Relaxed point defects in PSnZn3N5 (P21)

Each is one defect in a periodic cell, named by the atoms that it adds and removes. Nearby atoms may have rearranged, and its site needn't be the most stable one. Unless it was free, the lattice is the bulk crystal's, which may come from another functional.

Al in place of one Sn atom (AlN40P8Sn7Zn24, charge +1), loosely relaxed in r2SCAN+rVV10:
80
Lattice="-2.7557 5.2105 8.0262 2.7557 5.2105 -8.0262 -10.9723 0 0.0376" pbc="T T T"
Sn -2.451 5.3 -7.128
N -0.542 4.632 -7.018
Al -7.581 5.439 -6.958
N -5.886 4.692 -6.913
N 1.885 4.512 -6.262
P 0.342 5.214 -5.758
N -3.532 4.634 -5.526
P -5.088 5.245 -5.542
N -0.22 4.607 -4.355
N -5.842 4.636 -4.222
Zn -2.221 5.202 -3.94
N -2.332 7.219 -3.726
N -7.883 7.273 -3.677
Zn -7.571 5.317 -3.65
Zn -4.824 5.224 -2.551
Zn 0.563 5.227 -2.596
N -4.677 2.03 -2.461
N 0.782 2.026 -2.463
P -8.619 2.644 -2.423
P -3.107 2.619 -2.449
N -3.078 4.249 -2.394
N -8.627 4.281 -2.373
N -4.682 7.264 -2.445
N 0.713 7.314 -2.402
P -3.099 7.827 -2.418
P -8.677 7.868 -2.365
N -2.383 1.998 -1.046
N -7.879 2.055 -1.033
N -2.396 7.228 -1.007
N -7.92 7.277 -0.987
Sn -0.4 2.585 -0.855
Sn -5.903 2.678 -0.934
N -0.372 4.631 -0.886
N -5.889 4.726 -0.886
Sn -5.922 7.859 -0.897
Zn -7.848 5.23 -0.766
Zn -2.303 5.192 -0.83
Sn -0.44 7.869 -0.744
N -0.716 9.783 0.145
Zn -3.156 2.59 0.797
Zn -3.2 7.797 0.834
N -10.494 2.034 0.93
N -5.121 2.131 0.868
Zn -8.568 2.597 0.867
Sn -10.518 5.148 0.939
Sn -5.068 5.236 0.914
N -10.512 7.165 0.948
N -5.122 7.278 0.879
Zn -8.647 7.856 0.911
N -3.083 4.619 1.006
N -8.522 4.619 1.075
N -2.344 1.622 2.328
P -2.341 5.211 2.389
N -2.342 6.84 2.358
N -7.821 6.866 2.421
N -7.828 1.664 2.453
N -11.754 4.593 2.498
N -6.247 4.64 2.501
P -7.808 5.241 2.473
Zn -11.539 2.547 2.598
Zn -6.053 2.612 2.629
Zn -11.516 7.785 2.558
Zn -6.053 7.806 2.596
N -3.139 4.608 3.695
N -8.601 4.65 3.78
Zn -3.194 2.582 3.911
Zn -8.68 7.819 3.942
Zn -3.185 7.83 3.892
Zn -8.683 2.648 3.959
Zn -10.485 5.231 4.123
Zn -5.026 5.229 4.103
N -5.078 7.242 4.276
N -10.614 7.268 4.285
Zn -2.03 5.307 5.142
Zn -7.627 5.201 5.471
N -11.435 4.297 5.702
N -5.812 4.255 5.668
N -8.704 4.7 7.13
Zn -10.645 5.231 7.264
Zn -5.187 5.205 7.271

Al in place of one Sn atom (AlN90P18Sn17Zn54, charge -1), loosely relaxed in r2SCAN+rVV10:
180
Lattice="8.2166 -5.2105 7.9886 -8.2419 -5.2105 8.045 -8.2166 -10.421 -7.9886" pbc="T T T"
Al -7.813 -10.356 -7.089
N -8.944 -10.938 -5.656
N -5.87 -10.992 -4.247
Zn -5.947 -7.812 -4.085
Zn -7.793 -10.419 -3.977
Zn -4.912 -10.432 -2.577
N -4.705 -13.606 -2.456
N -10.196 -13.606 -2.433
P -8.631 -13.002 -2.428
P -3.137 -13.007 -2.431
N -8.613 -11.373 -2.383
N -3.136 -11.378 -2.382
N -4.707 -8.393 -2.449
P -3.141 -7.797 -2.428
N -3.132 -6.167 -2.368
N -13.39 -13.603 -0.996
N -7.897 -13.598 -1.019
N -2.408 -13.605 -1.032
N -7.898 -8.393 -1.005
N -2.411 -8.405 -1.024
N -2.38 -3.172 -1.026
Sn -11.411 -12.997 -0.878
Sn -5.913 -12.985 -0.9
N -5.885 -10.937 -0.852
Sn -5.916 -7.781 -0.894
Zn -2.335 -10.45 -0.829
Zn -7.834 -10.433 -0.822
Zn -2.334 -5.207 -0.822
Zn -3.138 -13.038 0.835
Zn -3.139 -7.826 0.845
Sn -10.568 -15.595 0.948
Sn -5.052 -15.593 0.929
N 0.4 -13.692 0.88
N -10.577 -13.543 0.905
N -5.092 -13.543 0.884
Zn -8.63 -13.035 0.855
Sn -10.547 -10.389 0.945
Sn -5.056 -10.386 0.929
Sn 0.423 -10.406 0.908
N 0.396 -8.351 0.869
N -5.089 -8.334 0.891
Sn -5.057 -5.172 0.934
Sn 0.423 -5.179 0.906
N 0.393 -3.155 0.875
N -3.08 -16.212 1.031
N -3.077 -11.001 1.047
N -3.075 -5.788 1.046
N -14.217 -16.15 1.111
N -8.575 -16.202 1.061
N -8.563 -10.996 1.064
P -2.298 -15.611 2.413
N -13.323 -13.977 2.436
N -7.838 -13.98 2.408
N -2.362 -13.977 2.39
N -7.839 -8.771 2.418
N -2.35 -8.778 2.399
P -2.339 -5.184 2.45
N -2.339 -3.558 2.391
N -11.799 -16.215 2.483
N -6.27 -16.206 2.482
P -13.381 -15.61 2.46
P -7.837 -15.609 2.467
Zn -0.554 -13.086 2.545
N -11.751 -10.999 2.508
N -6.264 -10.996 2.49
N -0.779 -11.016 2.47
P -7.831 -10.399 2.471
P -2.341 -10.408 2.452
N -6.264 -5.788 2.492
N -0.78 -5.797 2.469
Zn -11.561 -13.04 2.624
Zn -6.063 -13.036 2.602
Zn -6.065 -7.825 2.61
Zn -0.577 -7.83 2.585
Zn -0.567 -2.546 2.55
N -3.094 -16.207 3.724
N 2.355 -10.998 3.736
N -3.127 -5.786 3.749
N 2.356 -5.784 3.735
N -8.627 -16.205 3.765
N -8.613 -10.997 3.774
N -3.129 -10.998 3.755
Zn -8.691 -13.018 3.948
Zn -3.203 -13.02 3.921
Zn -3.208 -7.805 3.93
Zn 2.282 -7.804 3.913
Zn -3.196 -2.587 3.919
Zn 2.273 -2.587 3.902
Zn -8.686 -7.802 3.962
Zn -10.546 -15.623 4.117
Zn -5.008 -15.625 4.111
Zn -10.519 -10.41 4.141
Zn -5.033 -10.413 4.127
Zn 0.447 -10.419 4.099
Zn -5.03 -5.197 4.131
Zn 0.444 -5.193 4.094
N -10.6 -13.602 4.313
N -5.113 -13.603 4.294
N 0.368 -13.603 4.276
N -5.117 -8.393 4.303
N 0.372 -8.393 4.281
N 0.362 -3.176 4.256
Zn -2.172 -15.644 5.425
Zn -2.181 -10.431 5.447
Zn 3.309 -10.43 5.424
Zn 3.32 -5.221 5.424
Zn -7.675 -15.663 5.467
Zn -7.67 -10.42 5.475
N 3.52 -8.392 5.544
Zn -2.194 -5.222 5.451
N -7.463 -18.808 5.567
P -5.898 -18.216 5.588
N -5.884 -16.585 5.638
N -7.463 -13.618 5.576
N -1.978 -13.606 5.558
P -5.9 -13.011 5.596
P -0.413 -13.007 5.574
N -0.407 -11.377 5.639
N -7.472 -8.383 5.597
N -1.982 -8.393 5.565
P -5.903 -7.793 5.605
P -0.416 -7.794 5.579
P 5.089 -7.79 5.567
N -0.412 -6.165 5.633
N 5.1 -6.161 5.627
N -5.895 -11.381 5.657
N -5.884 -6.167 5.652
N -5.168 -13.61 7.001
N -5.178 -8.388 7.017
N 0.322 -8.39 6.983
N -3.153 -16.155 7.148
Sn -8.673 -13.007 7.13
Sn -3.187 -12.993 7.114
N 2.331 -10.941 7.141
Sn -3.2 -7.769 7.119
Sn 2.306 -7.777 7.097
N 2.33 -5.726 7.136
Sn -8.645 -18.272 7.182
N -8.638 -16.202 7.18
Zn -5.106 -15.652 7.205
N -8.642 -10.962 7.174
N -3.16 -10.943 7.161
Zn -5.109 -10.425 7.212
Zn 0.384 -10.43 7.19
Sn -8.647 -7.701 7.175
N -3.2 -5.718 7.16
Zn 0.382 -5.216 7.182
Zn 5.929 -5.224 7.187
Zn -5.188 -5.228 7.269
Zn 5.081 -7.824 8.828
Zn -5.947 -18.292 8.871
N -2.361 -13.548 8.897
Zn -5.901 -13.041 8.872
Zn -0.414 -13.034 8.854
Sn -2.332 -10.379 8.941
N -2.361 -8.331 8.894
N 3.131 -8.335 8.876
Zn -5.941 -7.756 8.893
Zn -0.416 -7.819 8.853
N -5.838 -16.227 9.076
N -5.837 -11.007 9.077
N -0.351 -10.997 9.064
N -5.11 -13.988 10.422
N -5.118 -8.768 10.409
N 0.378 -8.771 10.402
P -5.103 -15.618 10.475
N -3.538 -10.996 10.499
P -5.106 -10.394 10.475
P 0.387 -10.398 10.469
Zn -3.336 -13.036 10.615
Zn -3.347 -7.821 10.61
Zn 2.153 -7.822 10.59
N -0.39 -10.992 11.776
Zn -0.473 -7.804 11.945
Zn -2.297 -10.408 12.133
N -2.38 -13.599 12.303
N -2.384 -8.389 12.295
N 3.109 -8.388 12.275
Zn 0.544 -10.431 13.502
N -0.348 -10.879 15.282
